Relaxed structures: P63mc AlN(10-10) on F-43m BN(111)B

3 cells of AlN(10-10) on 8 of BN(111)B, with [0001] along [10-1]; the film is strained by +2.7% and −5.0% in the plane and +0.9% along its normal. The learned potential PET-MAD placed the film on the substrate, for up to three pairs of terminations. DFT then relaxed up to 6 Å on each side of the interface, with the rest of the substrate held and the rest of the film rigid, and the same atoms of each slab alone.

The interface (42 Al, 72 B and 114 N atoms), relaxed in r2SCAN+rVV10:
228
Lattice="5.1061 0 0 0 8.8441 0 0 0 50.4" pbc="T T F"
B 0 0.06 7.124
B 1.224 2.182 7.122
B 3.882 2.182 7.124
B 2.553 4.482 7.124
B 1.329 6.604 7.124
B 3.777 6.604 7.122
N 1.23 0.765 7.309
N 3.876 0.764 7.312
N 0 2.897 7.31
N 2.553 2.948 7.261
N 1.323 5.186 7.312
N 3.784 5.187 7.309
N 2.553 7.319 7.31
N 0 7.37 7.261
B 1.286 0.733 8.875
B 3.82 0.733 8.875
B 0 2.959 8.876
B 1.267 5.155 8.875
B 3.839 5.155 8.875
B 2.553 7.381 8.876
B 2.553 2.949 8.97
B 0 7.371 8.97
N 2.552 1.474 9.411
N 5.105 1.474 9.436
N 1.275 3.685 9.411
N 3.829 3.686 9.411
N 2.552 5.896 9.436
N 5.105 5.896 9.411
N 1.276 8.108 9.411
N 3.828 8.107 9.411
B 0 1.474 10.984
B 2.553 1.474 10.984
B 1.276 3.685 10.984
B 3.83 3.685 10.984
B 0 5.896 10.984
B 2.553 5.896 10.984
B 1.276 8.107 10.984
B 3.83 8.107 10.984
N 0 0 11.505
N 2.553 0 11.505
N 1.276 2.211 11.505
N 3.83 2.211 11.505
N 0 4.422 11.505
N 2.553 4.422 11.505
N 1.276 6.633 11.505
N 3.83 6.633 11.505
B 0 0 13.068
B 2.553 0 13.068
B 1.276 2.211 13.068
B 3.83 2.211 13.068
B 0 4.422 13.068
B 2.553 4.422 13.068
B 1.276 6.633 13.068
B 3.83 6.633 13.068
N 1.276 0.737 13.589
N 3.83 0.737 13.589
N 0 2.948 13.589
N 2.553 2.948 13.589
N 1.276 5.159 13.589
N 3.83 5.159 13.589
N 0 7.37 13.589
N 2.553 7.37 13.589
B 1.276 0.737 15.153
B 3.83 0.737 15.153
B 0 2.948 15.153
B 2.553 2.948 15.153
B 1.276 5.159 15.153
B 3.83 5.159 15.153
B 0 7.37 15.153
B 2.553 7.37 15.153
N 0 1.474 15.674
N 2.553 1.474 15.674
N 1.276 3.685 15.674
N 3.83 3.685 15.674
N 0 5.896 15.674
N 2.553 5.896 15.674
N 1.276 8.107 15.674
N 3.83 8.107 15.674
B 0 1.474 17.237
B 2.553 1.474 17.237
B 1.276 3.685 17.237
B 3.83 3.685 17.237
B 0 5.896 17.237
B 2.553 5.896 17.237
B 1.276 8.107 17.237
B 3.83 8.107 17.237
N 0 0 17.759
N 2.553 0 17.759
N 1.276 2.211 17.759
N 3.83 2.211 17.759
N 0 4.422 17.759
N 2.553 4.422 17.759
N 1.276 6.633 17.759
N 3.83 6.633 17.759
B 0 0 19.322
B 2.553 0 19.322
B 1.276 2.211 19.322
B 3.83 2.211 19.322
B 0 4.422 19.322
B 2.553 4.422 19.322
B 1.276 6.633 19.322
B 3.83 6.633 19.322
N 1.276 0.737 19.843
N 3.83 0.737 19.843
N 0 2.948 19.843
N 2.553 2.948 19.843
N 1.276 5.159 19.843
N 3.83 5.159 19.843
N 0 7.37 19.843
N 2.553 7.37 19.843
B 1.278 0.73 21.375
B 3.835 0.727 21.392
B 2.551 2.969 21.392
B 5.104 2.957 21.404
B 1.277 5.153 21.413
B 3.828 5.16 21.422
B 0.009 7.371 21.426
B 2.561 7.364 21.426
N 0.008 1.458 21.892
N 2.534 1.475 21.859
N 1.272 3.674 21.917
N 3.833 3.697 21.937
N 0.009 5.904 21.942
N 2.542 5.9 21.947
N 1.304 8.118 21.956
N 3.84 8.104 21.959
B 2.49 1.504 23.345
B 0.024 1.448 23.42
B 1.28 3.686 23.511
B 2.51 5.845 23.546
B 0.029 5.874 23.503
B 1.289 8.132 23.544
B 3.881 8.121 23.549
B 3.805 3.729 23.573
N 3.792 2.189 23.858
N 1.24 2.176 24.015
N 0.045 4.421 24.04
N 2.503 4.404 24.02
N 3.828 6.584 24.022
N 0.049 0 24.054
N 2.688 0.134 24.089
N 1.264 6.692 24.098
B 3.479 1.292 24.924
B 3.794 6.326 25.462
Al 0.74 1.753 25.934
Al 0.687 4.728 25.899
Al 0.718 7.629 25.949
N 3.863 1.653 26.243
N 3.878 5.027 26.25
N 3.874 7.482 26.344
N 1.284 3.25 26.925
Al 3.201 3.354 26.901
N 1.303 0.267 26.966
Al 3.185 0.171 27.116
N 1.271 6.174 27.079
Al 3.084 6.178 27.422
Al 0.636 3.243 28.745
N 3.814 3.252 28.735
Al 0.634 0.279 28.785
Al 0.595 6.173 28.844
N 3.83 0.266 28.855
N 3.83 6.179 29.043
N 1.266 1.768 29.737
Al 3.189 1.776 29.73
N 1.268 4.686 29.77
Al 3.172 4.657 29.809
N 1.268 7.662 29.773
Al 3.165 7.683 29.839
N 3.828 1.758 31.544
N 3.828 4.706 31.544
N 3.828 7.654 31.544
Al 0.629 1.757 31.558
Al 0.629 4.705 31.558
Al 0.629 7.653 31.558
N 1.273 0.283 32.498
Al 3.182 0.284 32.484
N 1.273 3.232 32.498
Al 3.182 3.232 32.484
N 1.273 6.179 32.498
Al 3.182 6.18 32.484
Al 0.629 0.283 34.268
N 3.828 0.284 34.253
Al 0.629 3.231 34.268
N 3.828 3.232 34.253
Al 0.629 6.179 34.268
N 3.828 6.18 34.253
N 1.273 1.758 35.208
Al 3.182 1.758 35.193
N 1.273 4.705 35.208
Al 3.182 4.706 35.193
N 1.273 7.654 35.208
Al 3.182 7.654 35.193
Al 0.629 1.757 36.978
N 3.828 1.758 36.963
Al 0.629 4.705 36.978
N 3.828 4.706 36.963
Al 0.629 7.653 36.978
N 3.828 7.654 36.963
N 1.273 0.283 37.918
Al 3.182 0.284 37.903
N 1.273 3.232 37.918
Al 3.182 3.232 37.903
N 1.273 6.179 37.918
Al 3.182 6.18 37.903
Al 0.64 0.283 39.694
N 3.834 0.283 39.674
Al 0.64 3.231 39.694
N 3.834 3.231 39.674
Al 0.64 6.179 39.694
N 3.834 6.179 39.674
N 1.274 1.757 40.62
Al 3.165 1.757 40.571
N 1.274 4.705 40.62
Al 3.165 4.705 40.571
N 1.274 7.653 40.62
Al 3.165 7.653 40.571
N 3.859 1.756 42.399
N 3.859 4.704 42.399
N 3.859 7.652 42.399
Al 0.662 1.756 42.476
Al 0.662 4.704 42.476
Al 0.662 7.652 42.476
Al 3.045 0.283 43.077
Al 3.045 3.231 43.077
Al 3.045 6.179 43.077
N 1.306 0.281 43.29
N 1.306 3.229 43.29
N 1.306 6.177 43.29

The strained slab of P63mc AlN(10-10) alone (42 Al and 42 N atoms), relaxed in r2SCAN+rVV10:
84
Lattice="5.1061 0 0 0 8.8441 0 0 0 30.24" pbc="T T F"
N 3.832 1.766 6.543
N 3.832 4.714 6.543
N 3.832 7.662 6.543
Al 0.462 1.766 6.768
Al 0.462 4.714 6.768
Al 0.462 7.662 6.768
N 1.279 0.292 7.449
Al 3.19 0.292 7.359
N 1.28 3.24 7.449
Al 3.19 3.24 7.359
N 1.28 6.188 7.449
Al 3.19 6.188 7.359
N 3.803 0.293 9.218
N 3.803 3.241 9.218
N 3.803 6.189 9.218
Al 0.591 0.293 9.269
Al 0.591 3.241 9.269
Al 0.591 6.189 9.269
Al 3.17 1.767 10.148
Al 3.17 4.715 10.148
Al 3.17 7.663 10.148
N 1.254 1.767 10.176
N 1.254 4.715 10.176
N 1.254 7.663 10.176
Al 0.603 1.767 11.948
N 3.802 1.768 11.933
Al 0.603 4.715 11.948
N 3.802 4.716 11.933
Al 0.603 7.663 11.948
N 3.802 7.664 11.933
N 1.247 0.293 12.888
Al 3.156 0.293 12.873
N 1.247 3.241 12.888
Al 3.156 3.241 12.873
N 1.247 6.189 12.888
Al 3.156 6.189 12.873
N 3.802 0.294 14.643
N 3.802 3.242 14.643
N 3.802 6.19 14.643
Al 0.603 0.293 14.657
Al 0.603 3.241 14.657
Al 0.603 6.189 14.657
N 1.247 1.767 15.597
Al 3.156 1.768 15.583
N 1.247 4.715 15.597
Al 3.156 4.715 15.583
N 1.247 7.663 15.597
Al 3.156 7.663 15.583
Al 0.603 1.767 17.367
N 3.802 1.768 17.352
Al 0.603 4.715 17.367
N 3.802 4.716 17.352
Al 0.603 7.663 17.367
N 3.802 7.664 17.352
N 1.247 0.293 18.307
Al 3.156 0.293 18.292
N 1.247 3.241 18.307
Al 3.156 3.241 18.292
N 1.247 6.189 18.307
Al 3.156 6.189 18.292
Al 0.614 0.292 20.083
N 3.808 0.293 20.064
Al 0.614 3.24 20.083
N 3.808 3.241 20.064
Al 0.614 6.188 20.083
N 3.808 6.189 20.064
N 1.248 1.766 21.01
Al 3.139 1.766 20.96
N 1.248 4.714 21.01
Al 3.139 4.715 20.96
N 1.248 7.662 21.01
Al 3.139 7.662 20.96
N 3.833 1.766 22.788
N 3.833 4.714 22.788
N 3.833 7.662 22.788
Al 0.636 1.766 22.866
Al 0.636 4.714 22.866
Al 0.636 7.662 22.866
Al 3.019 0.292 23.466
Al 3.019 3.24 23.466
Al 3.019 6.189 23.466
N 1.281 0.291 23.679
N 1.281 3.239 23.679
N 1.281 6.187 23.679
